Relaxed structures from a DFT study of the reaction N-H* + Ta(NtBu)(NEt2)3 → N-Ta(NtBu)(NEt2)2* + HNEt2 (first ligand exchange) on β-Si3N4(0001) with 6.0 NH2 and 6.0 NH per nm²

They can include metastable forms and reference structures, such as a clean host or a free molecule. Learned potentials proposed many of the starting structures, and made any amorphous part.

A slab (C16H84N73Si45Ta), relaxed in r2SCAN+rVV10 with the first 60 atoms held:
219
Lattice="13.1581 0 0 -6.5791 11.3953 0 0 0 30" pbc="T T F"
H 10.907 0.976 6
H 6.859 1.361 6
H 1.971 1.461 6
H 4.328 4.775 6
H 0.28 5.159 6
H 8.55 5.26 6
H -2.251 8.573 6
H 6.859 8.958 6
H 1.971 9.058 6
H 4.546 1.866 6.36
H -0.657 2.727 6.36
H 9.269 3.005 6.359
H -2.033 5.664 6.36
H 5.922 6.525 6.36
H 2.689 6.803 6.359
H 4.546 9.463 6.36
H -0.657 10.323 6.36
H -3.89 10.602 6.359
N 8.772 0 7.197
Si 10.487 0.212 7.197
Si 7.731 1.379 7.197
Si 1.52 2.207 7.197
N -0.203 2.392 7.197
N 4.609 2.426 7.197
N 8.752 2.779 7.197
N 2.193 3.798 7.197
Si 3.908 4.011 7.197
Si 1.152 5.177 7.197
Si 8.099 6.006 7.197
N -1.97 6.225 7.197
N 6.376 6.191 7.197
N 2.173 6.577 7.197
N -4.386 7.597 7.197
Si -2.672 7.809 7.197
Si 7.731 8.975 7.197
Si 1.52 9.804 7.197
N -0.203 9.989 7.197
N 4.609 10.023 7.197
N -4.406 10.375 7.197
N 4.386 0 8.649
N 10.985 1.02 8.649
N 1.97 1.372 8.649
N 6.783 1.406 8.649
Si 5.059 1.591 8.649
Si -1.152 2.42 8.649
Si 9.251 3.586 8.649
N -2.193 3.799 8.649
N 4.406 4.818 8.649
N 0.203 5.205 8.649
N 8.549 5.171 8.649
Si -1.52 5.389 8.649
Si 5.427 6.218 8.649
Si 2.672 7.384 8.649
N 4.386 7.597 8.649
N -2.173 8.617 8.649
N 1.97 8.969 8.649
N 6.782 9.003 8.649
Si 5.059 9.188 8.649
Si -1.152 10.017 8.649
Si -3.908 11.183 8.649
N 8.772 0 10.13
Si 10.494 0.2 10.101
Si 7.738 1.391 10.103
Si 1.506 2.208 10.101
N -0.218 2.393 10.094
N 4.618 2.413 10.095
N 8.76 2.793 10.095
N 2.193 3.799 10.131
Si 3.914 3.999 10.102
Si 1.159 5.189 10.102
Si 8.085 6.007 10.1
N -1.961 6.212 10.096
N 6.36 6.19 10.094
N 2.18 6.59 10.095
N -4.386 7.597 10.131
Si -2.665 7.798 10.102
Si 7.738 8.987 10.102
Si 1.506 9.805 10.1
N -0.219 9.989 10.095
N 4.616 10.009 10.094
N -4.398 10.389 10.095
N 4.387 0.001 11.65
N 10.994 0.999 11.553
N 1.955 1.378 11.555
N 6.795 1.422 11.558
Si 5.076 1.588 11.557
Si -1.162 2.406 11.556
Si 9.248 3.602 11.555
N 4.412 4.801 11.556
N 0.216 5.219 11.558
N 8.533 5.175 11.554
Si -1.504 5.386 11.558
Si 5.415 6.208 11.555
Si 2.665 7.4 11.557
N 4.384 7.596 11.648
N -2.168 8.6 11.557
N 1.951 8.973 11.553
N 6.794 9.017 11.556
Si 5.074 9.183 11.555
Si -1.163 10.006 11.558
Si -3.911 11.2 11.556
N -2.191 3.798 11.651
N -0.151 2.423 12.936
N 4.564 2.452 12.941
N 8.761 2.726 12.939
N 6.421 6.222 12.937
N -2.017 6.252 12.941
N 2.172 6.526 12.942
N -0.158 10.017 12.941
N 4.561 10.045 12.937
N -4.407 10.326 12.938
Si 10.475 0.222 13.015
Si 7.728 1.364 13.02
Si 1.543 2.209 13.018
Si 3.9 4.026 13.019
Si 1.146 5.161 13.02
Si 8.116 6.014 13.013
Si -2.682 7.826 13.021
Si 7.722 8.964 13.019
Si 1.537 9.808 13.014
N 8.772 0.001 13.174
N 2.196 3.8 13.184
N -4.388 7.602 13.181
H 4.141 1.82 13.62
H 9.532 2.66 13.605
H -0.488 3.105 13.615
H -2.44 5.621 13.623
H 2.927 6.484 13.626
H 6.081 6.897 13.621
H 4.142 9.415 13.62
H -3.651 10.281 13.622
H -0.494 10.693 13.626
N 10.925 1.131 14.4
N 6.735 1.306 14.435
N 2.111 1.379 14.425
N 4.339 4.926 14.43
N 0.144 5.085 14.434
N 8.679 5.175 14.416
N -2.247 8.729 14.428
N 6.723 8.896 14.431
N 2.107 8.988 14.424
H 11.9 1.36 14.519
H 6.057 2.049 14.533
H 8.381 4.213 14.5
H 1.792 0.432 14.568
H 5.323 5.121 14.557
H -0.521 5.834 14.563
H 1.777 8.045 14.574
H -1.269 8.942 14.567
H 6.054 9.642 14.561
H 10.47 0.937 15.281
H 7.249 1.166 15.298
H 2.056 1.918 15.278
H 3.934 4.559 15.281
H 0.661 4.904 15.285
H 8.525 5.677 15.28
H -2.678 8.408 15.284
H 7.228 8.7 15.285
H 2.01 9.551 15.259
H 11.043 3.22 15.944
H 6.749 3.707 16.167
H 9.341 3.222 16.325
H 4.027 10.299 16.267
H -0.325 10.657 16.445
H -0.162 2.443 16.456
H 12.7 0.707 16.562
H 0.178 8.966 16.58
H 5.34 1.663 16.712
C 10.332 3.249 16.777
H -2.805 5.398 16.859
C -0.259 1.605 17.15
H 5.701 4.776 17.118
H 4.749 8.911 17.083
C -0.258 9.805 17.125
C 6.563 4.104 17.167
H 2.321 8.722 17.199
C 4.154 9.815 17.237
H -1.273 9.52 17.412
C 10.502 4.557 17.54
H 7.436 4.684 17.474
N 10.461 2.047 17.609
H 4.229 2.716 17.605
H 0.701 1.478 17.657
C 5.135 2.108 17.687
C 2.815 9.454 17.851
H 4.731 10.487 17.879
H -1.656 4.66 17.967
N 1.935 10.593 18.076
C 11.798 1.854 18.175
C 6.318 2.963 18.162
N 7.505 2.159 18.265
H 4.941 1.301 18.396
H 9.773 4.626 18.352
C 0.56 10.163 18.361
Ta 8.936 1.125 18.522
H -1.085 2.716 18.8
H 2.983 8.927 18.807
H 11.763 1.003 18.865
H 0.046 10.962 18.904
H 0.592 9.3 19.044
C 5.991 3.557 19.537
H 5.087 4.169 19.489
H 6.816 4.184 19.882
H 4.049 10.921 20.123
H 5.833 2.759 20.266
N 9.319 1.133 20.47
H 10.24 3.716 20.715
C 10.116 0.013 20.965
H 1.961 9.94 21.001
H 8.07 2.623 21.199
C 8.999 2.127 21.484
H 10.917 0.381 21.62
C 10.101 3.168 21.65
C 2.705 10.353 21.685
H 11.053 2.701 21.909
H 3.337 9.539 22.047
H 8.81 1.632 22.446
H 9.851 3.883 22.438
H 2.179 10.778 22.541

A slab (C16H84N73Si45Ta), relaxed in r2SCAN+rVV10 with the first 60 atoms held:
219
Lattice="13.1581 0 0 -6.5791 11.3953 0 0 0 30" pbc="T T F"
H 10.907 0.976 6
H 6.859 1.361 6
H 1.971 1.461 6
H 4.328 4.775 6
H 0.28 5.159 6
H 8.55 5.26 6
H -2.251 8.573 6
H 6.859 8.958 6
H 1.971 9.058 6
H 4.546 1.866 6.36
H -0.657 2.727 6.36
H 9.269 3.005 6.359
H -2.033 5.664 6.36
H 5.922 6.525 6.36
H 2.689 6.803 6.359
H 4.546 9.463 6.36
H -0.657 10.323 6.36
H -3.89 10.602 6.359
N 8.772 0 7.197
Si 10.487 0.212 7.197
Si 7.731 1.379 7.197
Si 1.52 2.207 7.197
N -0.203 2.392 7.197
N 4.609 2.426 7.197
N 8.752 2.779 7.197
N 2.193 3.798 7.197
Si 3.908 4.011 7.197
Si 1.152 5.177 7.197
Si 8.099 6.006 7.197
N -1.97 6.225 7.197
N 6.376 6.191 7.197
N 2.173 6.577 7.197
N -4.386 7.597 7.197
Si -2.672 7.809 7.197
Si 7.731 8.975 7.197
Si 1.52 9.804 7.197
N -0.203 9.989 7.197
N 4.609 10.023 7.197
N -4.406 10.375 7.197
N 4.386 0 8.649
N 10.985 1.02 8.649
N 1.97 1.372 8.649
N 6.783 1.406 8.649
Si 5.059 1.591 8.649
Si -1.152 2.42 8.649
Si 9.251 3.586 8.649
N -2.193 3.799 8.649
N 4.406 4.818 8.649
N 0.203 5.205 8.649
N 8.549 5.171 8.649
Si -1.52 5.389 8.649
Si 5.427 6.218 8.649
Si 2.672 7.384 8.649
N 4.386 7.597 8.649
N -2.173 8.617 8.649
N 1.97 8.969 8.649
N 6.782 9.003 8.649
Si 5.059 9.188 8.649
Si -1.152 10.017 8.649
Si -3.908 11.183 8.649
N 8.772 0.001 10.128
Si 10.493 0.2 10.101
Si 7.738 1.391 10.101
Si 1.506 2.208 10.102
N -0.219 2.393 10.095
N 4.616 2.413 10.095
N 8.76 2.793 10.096
N 2.193 3.798 10.133
Si 3.914 3.999 10.102
Si 1.159 5.188 10.102
Si 8.085 6.007 10.101
N -1.962 6.212 10.096
N 6.361 6.19 10.095
N 2.182 6.589 10.094
N -4.386 7.597 10.131
Si -2.665 7.797 10.102
Si 7.738 8.988 10.102
Si 1.506 9.806 10.099
N -0.219 9.989 10.094
N 4.618 10.01 10.094
N -4.398 10.39 10.096
N 1.955 8.972 11.548
N 10.991 1.002 11.553
N 1.953 1.377 11.558
N 6.794 1.422 11.554
Si 5.075 1.588 11.557
Si -1.164 2.408 11.556
Si 9.244 3.602 11.559
N 4.412 4.801 11.558
N 0.215 5.217 11.558
N 8.533 5.177 11.556
Si -1.505 5.385 11.558
Si 5.417 6.207 11.557
Si 2.668 7.4 11.555
N 4.387 7.597 11.649
N -2.168 8.6 11.557
N 6.796 9.017 11.557
Si 5.075 9.185 11.557
Si -1.161 10.005 11.556
Si -3.911 11.199 11.557
N 4.387 0 11.651
N 10.964 3.799 11.652
N -0.157 2.421 12.937
N 4.559 2.452 12.94
N 8.746 2.73 12.943
N 6.424 6.22 12.938
N -2.014 6.252 12.941
N 2.175 6.522 12.937
N -0.155 10.01 12.936
N 4.566 10.05 12.939
N -4.403 10.324 12.941
Si 10.476 0.227 13.017
Si 7.725 1.359 13.015
Si 1.536 2.21 13.02
Si 3.897 4.027 13.021
Si 1.144 5.161 13.02
Si 8.118 6.011 13.016
Si -2.678 7.826 13.022
Si 7.725 8.962 13.02
Si 1.542 9.807 13.009
N 8.773 0.001 13.168
N 2.193 3.799 13.187
N -4.383 7.6 13.186
H 4.131 1.819 13.616
H 9.506 2.679 13.622
H -0.502 3.091 13.624
H -2.428 5.619 13.624
H 2.93 6.48 13.621
H 6.083 6.895 13.623
H 4.132 9.418 13.614
H -3.647 10.282 13.623
H -0.487 10.695 13.616
N 10.908 1.13 14.416
N 6.714 1.268 14.409
N 2.093 1.381 14.434
N 4.34 4.93 14.43
N 0.146 5.093 14.435
N 8.68 5.182 14.428
N -2.236 8.727 14.432
N 6.725 8.893 14.43
N 2.12 8.985 14.409
H 6.021 1.991 14.531
H 1.8 8.035 14.536
H 1.779 0.43 14.571
H 11.885 1.334 14.563
H 8.355 4.236 14.572
H 5.324 5.126 14.555
H -0.513 5.848 14.567
H -1.255 8.932 14.567
H 6.053 9.638 14.553
H 10.443 0.875 15.279
H 7.157 1.011 15.282
H 2.019 1.921 15.285
H 3.93 4.577 15.283
H 0.659 4.899 15.284
H 8.613 5.731 15.273
H -2.669 8.409 15.288
H 7.231 8.707 15.285
H 2.027 9.527 15.262
H 5.021 0.32 16.176
H 4.206 9.983 16.165
H 8.509 2.569 16.346
H 10.176 3.087 16.264
H 5.883 2.787 16.469
H 0.739 8.24 16.622
H -0.931 2.52 16.704
H 12.334 0.76 16.795
H 2.839 8.029 16.845
C 9.384 2.79 16.962
H -0.134 9.721 16.986
H 3.584 0.778 17.099
H 5.135 8.817 17.12
C 4.61 0.408 17.183
C 4.314 9.535 17.155
H 8.702 4.811 17.327
C -0.888 1.672 17.39
H 4.398 3.126 17.374
C 0.599 9.018 17.386
C 5.428 2.768 17.459
C 3.027 8.838 17.564
N 1.868 9.734 17.576
H -2.003 10.809 17.635
N 9.757 1.559 17.667
C 9.055 3.95 17.897
H 4.602 10.327 17.852
H 0.03 1.763 17.977
N 6.807 0.875 18.133
C 5.45 1.353 18.052
H 5.98 3.457 18.1
C 11.063 1.639 18.325
Ta 8.438 0.205 18.372
H -0.893 7.855 18.438
H 9.923 4.273 18.475
H 3.169 8.348 18.541
H 8.267 3.655 18.593
C 0.045 8.375 18.652
H 11.17 0.779 18.998
H 11.097 2.518 18.986
H 0.743 7.644 19.066
H 3.801 1.714 19.42
H -0.148 9.134 19.414
C 4.848 1.4 19.462
H 4.897 0.414 19.928
H 3.797 10.274 19.878
H 5.395 2.109 20.086
N 8.702 0.055 20.334
H 2.08 8.726 20.764
C 3.205 10.566 20.758
H 8.781 2.759 20.85
H 7.047 1.013 21.143
C 8.079 0.799 21.42
C 2.725 9.289 21.439
H 3.904 11.106 21.413
C 8.807 2.105 21.724
H 3.574 8.662 21.718
H 9.854 1.926 21.978
H 8.04 0.179 22.324
H 2.158 9.508 22.344
H 8.341 2.627 22.563

A slab (C16H84N73Si45Ta), relaxed in r2SCAN+rVV10 with the first 60 atoms held:
219
Lattice="13.1581 0 0 -6.5791 11.3953 0 0 0 30" pbc="T T F"
H 10.907 0.976 6
H 6.859 1.361 6
H 1.971 1.461 6
H 4.328 4.775 6
H 0.28 5.159 6
H 8.55 5.26 6
H -2.251 8.573 6
H 6.859 8.958 6
H 1.971 9.058 6
H 4.546 1.866 6.36
H -0.657 2.727 6.36
H 9.269 3.005 6.359
H -2.033 5.664 6.36
H 5.922 6.525 6.36
H 2.689 6.803 6.359
H 4.546 9.463 6.36
H -0.657 10.323 6.36
H -3.89 10.602 6.359
N 8.772 0 7.197
Si 10.487 0.212 7.197
Si 7.731 1.379 7.197
Si 1.52 2.207 7.197
N -0.203 2.392 7.197
N 4.609 2.426 7.197
N 8.752 2.779 7.197
N 2.193 3.798 7.197
Si 3.908 4.011 7.197
Si 1.152 5.177 7.197
Si 8.099 6.006 7.197
N -1.97 6.225 7.197
N 6.376 6.191 7.197
N 2.173 6.577 7.197
N -4.386 7.597 7.197
Si -2.672 7.809 7.197
Si 7.731 8.975 7.197
Si 1.52 9.804 7.197
N -0.203 9.989 7.197
N 4.609 10.023 7.197
N -4.406 10.375 7.197
N 4.386 0 8.649
N 10.985 1.02 8.649
N 1.97 1.372 8.649
N 6.783 1.406 8.649
Si 5.059 1.591 8.649
Si -1.152 2.42 8.649
Si 9.251 3.586 8.649
N -2.193 3.799 8.649
N 4.406 4.818 8.649
N 0.203 5.205 8.649
N 8.549 5.171 8.649
Si -1.52 5.389 8.649
Si 5.427 6.218 8.649
Si 2.672 7.384 8.649
N 4.386 7.597 8.649
N -2.173 8.617 8.649
N 1.97 8.969 8.649
N 6.782 9.003 8.649
Si 5.059 9.188 8.649
Si -1.152 10.017 8.649
Si -3.908 11.183 8.649
N 8.771 0 10.132
Si 10.492 0.201 10.103
Si 7.738 1.391 10.101
Si 1.506 2.207 10.102
N -0.219 2.391 10.095
N 4.616 2.413 10.093
N 8.76 2.792 10.095
N 2.193 3.798 10.132
Si 3.913 3.999 10.101
Si 1.159 5.189 10.102
Si 8.085 6.005 10.103
N -1.962 6.212 10.094
N 6.36 6.189 10.096
N 2.181 6.591 10.096
N -4.386 7.596 10.131
Si -2.664 7.797 10.102
Si 7.739 8.986 10.099
Si 1.506 9.804 10.103
N -0.219 9.988 10.096
N 4.617 10.01 10.094
N -4.397 10.388 10.094
N 10.989 1.003 11.558
N 1.95 1.373 11.556
N 6.793 1.422 11.554
Si 5.073 1.584 11.552
Si -1.164 2.408 11.556
Si 9.248 3.601 11.557
N -2.193 3.799 11.647
N 4.409 4.801 11.557
N 0.215 5.218 11.554
N 8.53 5.173 11.557
Si -1.504 5.385 11.555
Si 5.415 6.207 11.557
Si 2.665 7.401 11.559
N -2.166 8.597 11.558
N 1.95 8.974 11.558
N 6.794 9.015 11.551
Si 5.074 9.183 11.554
Si -1.159 10.002 11.561
Si -3.91 11.197 11.555
N -2.191 11.392 11.649
N 4.385 7.596 11.652
N -0.162 2.418 12.939
N 4.541 2.446 12.928
N 8.761 2.722 12.938
N -2.015 6.249 12.938
N 6.42 6.217 12.941
N 2.17 6.52 12.94
N -0.154 10.011 12.947
N 4.559 10.047 12.935
N -4.401 10.319 12.936
Si 10.476 0.227 13.022
Si 7.721 1.366 13.016
Si 1.532 2.206 13.019
Si 3.888 4.023 13.014
Si 1.137 5.159 13.02
Si 8.116 6.005 13.021
Si -2.679 7.821 13.02
Si 7.728 8.956 13.009
Si 1.542 9.807 13.026
N 8.77 0.004 13.191
N 2.185 3.797 13.184
N -4.383 7.594 13.179
H 4.115 1.813 13.605
H 9.515 2.675 13.623
H -0.5 3.098 13.62
H -2.427 5.615 13.622
H 2.927 6.473 13.621
H 6.089 6.907 13.616
H 4.13 9.411 13.607
H -3.645 10.271 13.619
H -0.495 10.686 13.631
N 10.929 1.111 14.438
N 6.686 1.331 14.4
N 2.091 1.375 14.43
H 6.001 2.074 14.445
N 4.339 4.911 14.43
N 0.131 5.081 14.423
N 8.676 5.174 14.43
N -2.245 8.722 14.431
N 6.717 8.882 14.406
N 2.134 8.976 14.415
H 11.915 1.316 14.537
H 5.322 5.122 14.537
H 6.034 9.62 14.508
H 1.782 0.421 14.553
H 8.367 4.223 14.566
H -0.527 5.833 14.567
H 1.845 8.026 14.589
H -1.267 8.928 14.577
H 10.554 0.724 15.295
H 7.179 1.243 15.277
H 1.984 1.904 15.285
H 3.958 4.525 15.284
H 0.626 4.858 15.275
H 8.627 5.71 15.285
H -2.691 8.41 15.283
H 7.216 8.726 15.271
H 2.24 9.508 15.267
H 4.063 7.434 15.853
H 2.423 6.103 16.317
H 6.332 6.588 16.264
H 6.758 10.966 16.3
H 8.372 0.537 16.401
H 0.451 9.374 16.446
H 5.096 8.704 16.462
H -0.376 10.922 16.596
C 4.604 7.775 16.745
H 1.196 7.253 16.849
H 12.061 1.65 16.918
C 5.66 6.738 17.112
C -0.114 10.007 17.132
C 1.876 6.469 17.189
H 1.562 0.044 17.304
C -5.978 10.918 17.305
H 7.739 2.742 17.393
H 5.222 5.766 17.354
H -1.046 9.496 17.38
C 8.574 0.758 17.46
H 9.591 1.147 17.498
H 1.276 5.645 17.585
H 7.356 9.868 17.556
N 3.676 8.099 17.828
H 6.562 1.517 17.858
C -0.651 1.602 17.913
H 0.274 2.187 17.904
C 7.605 1.82 17.963
H 6.249 7.067 17.973
N 1.984 10.912 18.225
C 12.789 0.148 18.314
C 2.826 6.994 18.261
N 4.98 10.801 18.313
C 0.675 10.287 18.406
H 11.816 2.062 18.623
H 3.444 6.162 18.632
Ta 3.552 9.841 18.795
H 0.828 9.338 18.942
H 7.792 2.04 19.017
H 2.243 7.327 19.129
H 0.062 10.901 19.083
C 0.254 0.124 19.716
H 1.172 0.717 19.749
H 5.846 8.516 19.986
H 7.072 10.495 20.009
H 12.706 0.531 20.443
H 4.804 7.194 20.518
N 3.436 9.572 20.791
C 5.387 8.05 20.863
H 1.546 10.448 20.971
H 9.77 0.904 21.217
H 6.191 7.688 21.505
C 4.513 9.039 21.615
C 2.445 10.305 21.576
H 5.148 9.846 22.011
C 9.502 0.274 22.069
H 2.146 9.687 22.436
H 4.071 8.537 22.489
H 8.717 0.777 22.638
H 10.377 0.185 22.714

A slab (C16H84N73Si45Ta), relaxed in r2SCAN+rVV10 with the first 60 atoms held:
219
Lattice="13.1581 0 0 -6.5791 11.3953 0 0 0 30" pbc="T T F"
H 10.907 0.976 6
H 6.859 1.361 6
H 1.971 1.461 6
H 4.328 4.775 6
H 0.28 5.159 6
H 8.55 5.26 6
H -2.251 8.573 6
H 6.859 8.958 6
H 1.971 9.058 6
H 4.546 1.866 6.36
H -0.657 2.727 6.36
H 9.268 3.005 6.359
H -2.033 5.664 6.36
H 5.922 6.525 6.36
H 2.69 6.803 6.359
H 4.546 9.463 6.36
H -0.657 10.323 6.36
H -3.89 10.602 6.359
N 8.772 0 7.197
Si 10.487 0.212 7.197
Si 7.731 1.378 7.197
Si 1.52 2.207 7.197
N -0.203 2.392 7.197
N 4.609 2.426 7.197
N 8.752 2.779 7.197
N 2.193 3.798 7.197
Si 3.908 4.011 7.197
Si 1.152 5.177 7.197
Si 8.099 6.006 7.197
N -1.97 6.225 7.197
N 6.376 6.19 7.197
N 2.173 6.577 7.197
N -4.386 7.597 7.197
Si -2.672 7.809 7.197
Si 7.731 8.975 7.197
Si 1.52 9.804 7.197
N -0.203 9.989 7.197
N 4.609 10.023 7.197
N -4.406 10.375 7.197
N 4.386 0 8.649
N 10.985 1.02 8.649
N 1.97 1.372 8.649
N 6.782 1.406 8.649
Si 5.059 1.591 8.649
Si -1.152 2.42 8.649
Si 9.251 3.586 8.649
N -2.193 3.798 8.649
N 4.406 4.818 8.649
N 0.203 5.205 8.649
N 8.549 5.171 8.649
Si -1.52 5.39 8.649
Si 5.427 6.218 8.649
Si 2.672 7.384 8.649
N 4.386 7.597 8.649
N -2.173 8.617 8.649
N 1.97 8.969 8.649
N 6.782 9.003 8.649
Si 5.059 9.188 8.649
Si -1.152 10.017 8.649
Si -3.908 11.183 8.649
N 8.772 0 10.129
Si 10.493 0.2 10.102
Si 7.738 1.391 10.101
Si 1.505 2.208 10.103
N -0.219 2.392 10.096
N 4.617 2.413 10.095
N 8.76 2.792 10.095
N 2.193 3.798 10.133
Si 3.914 3.999 10.103
Si 1.159 5.188 10.103
Si 8.085 6.007 10.1
N -1.962 6.211 10.095
N 6.359 6.19 10.095
N 2.182 6.59 10.096
N -4.386 7.597 10.13
Si -2.665 7.797 10.101
Si 7.739 8.988 10.101
Si 1.506 9.805 10.1
N -0.219 9.989 10.094
N 4.618 10.01 10.096
N -4.398 10.39 10.096
N 10.989 1.002 11.556
N 1.952 1.377 11.558
N 6.795 1.42 11.553
Si 5.076 1.587 11.557
Si -1.165 2.407 11.558
Si 9.244 3.601 11.557
N 4.409 4.803 11.559
N 0.216 5.215 11.557
N 8.533 5.175 11.553
Si -1.504 5.383 11.556
Si 5.416 6.207 11.558
Si 2.668 7.401 11.558
N -2.168 8.599 11.555
N 1.955 8.974 11.553
N 6.796 9.016 11.556
Si 5.076 9.186 11.559
Si -1.163 10.004 11.555
Si -3.911 11.2 11.557
N 4.387 0 11.65
N 10.964 3.797 11.651
N 4.387 7.598 11.654
N -0.159 2.416 12.94
N 4.558 2.453 12.939
N 8.743 2.73 12.941
N 6.424 6.214 12.939
N -2.011 6.25 12.938
N 2.17 6.526 12.94
N -0.157 10.01 12.936
N 4.57 10.054 12.944
N -4.404 10.324 12.939
Si 10.476 0.229 13.021
Si 7.724 1.36 13.017
Si 1.535 2.21 13.021
Si 3.896 4.027 13.022
Si 1.143 5.162 13.022
Si 8.119 6.008 13.014
Si -2.678 7.822 13.018
Si 7.729 8.959 13.015
Si 1.538 9.807 13.014
N 8.773 0 13.174
N 2.191 3.8 13.187
N -4.382 7.596 13.178
H 4.136 1.82 13.618
H 9.497 2.691 13.625
H -0.506 3.082 13.629
H -2.426 5.617 13.621
H 2.917 6.495 13.632
H 6.086 6.891 13.623
H 4.151 9.421 13.625
H -3.646 10.278 13.621
H -0.492 10.698 13.61
N 10.898 1.135 14.429
N 6.712 1.27 14.406
N 2.096 1.38 14.431
N 4.34 4.923 14.436
N 0.146 5.096 14.437
N 8.69 5.182 14.422
N -2.242 8.724 14.424
N 6.73 8.882 14.422
N 2.099 8.985 14.424
H 6.025 1.995 14.546
H 1.785 0.429 14.567
H 11.872 1.323 14.609
H 8.36 4.242 14.587
H 5.325 5.118 14.559
H -0.514 5.85 14.571
H 1.749 8.051 14.583
H -1.265 8.939 14.565
H 6.066 9.63 14.564
H 10.393 0.902 15.274
H 7.122 0.95 15.274
H 2.033 1.919 15.284
H 3.933 4.562 15.289
H 0.656 4.896 15.287
H 8.668 5.74 15.263
H -2.686 8.428 15.282
H 7.225 8.659 15.274
H 2.065 9.545 15.267
H -1.517 11.357 15.865
H 4.394 10.208 16.173
H 8.167 2.429 16.425
H 9.801 3.055 16.377
H 4.324 8.462 16.399
H 5.514 2.438 16.578
H 0.058 9.165 16.631
H 3.504 0.095 16.683
C -2.021 11.237 16.825
H -1.298 2.518 16.856
H 2.249 7.97 16.87
C 4.585 9.402 16.885
C 8.987 2.774 17.058
H 8.168 4.773 17.148
H 5.656 9.381 17.099
H -1.957 10.191 17.124
H 11.978 0.794 17.219
H -0.124 7.513 17.244
H 3.93 2.436 17.371
C 4.992 2.213 17.509
C 0.267 8.506 17.475
C 11.905 1.788 17.667
C 1.756 8.432 17.735
C 8.524 4.003 17.836
C 5.184 0.74 17.898
N 9.403 1.657 17.909
N 6.591 0.458 18.044
N 2.356 9.727 18.025
H -0.339 1.976 18.235
C 3.809 9.63 18.175
H 5.384 2.871 18.287
H -0.267 8.902 18.341
H 9.325 4.44 18.435
H 7.702 3.743 18.502
Ta 8.267 0.139 18.573
C 10.686 1.888 18.579
H 1.953 7.76 18.586
H 4.184 10.557 18.634
H 4.045 8.83 18.896
H 3.397 0.635 19.135
H 10.679 2.871 19.07
C 4.474 0.476 19.235
H 10.788 1.167 19.399
H -1.933 10.841 19.552
H 4.852 1.143 20.011
H 6.804 2.362 20.035
N 8.309 0.135 20.582
H 3.239 10.075 20.626
H 1.072 8.86 20.844
H 8.236 2.849 20.945
C 7.273 2.339 21.02
C 2.451 10.466 21.274
C 7.462 0.908 21.486
H 6.479 0.432 21.616
H 6.635 2.892 21.712
C 1.558 9.308 21.714
H 2.143 8.537 22.221
H 2.96 10.891 22.151
H 0.78 9.648 22.4
H 7.934 0.915 22.478
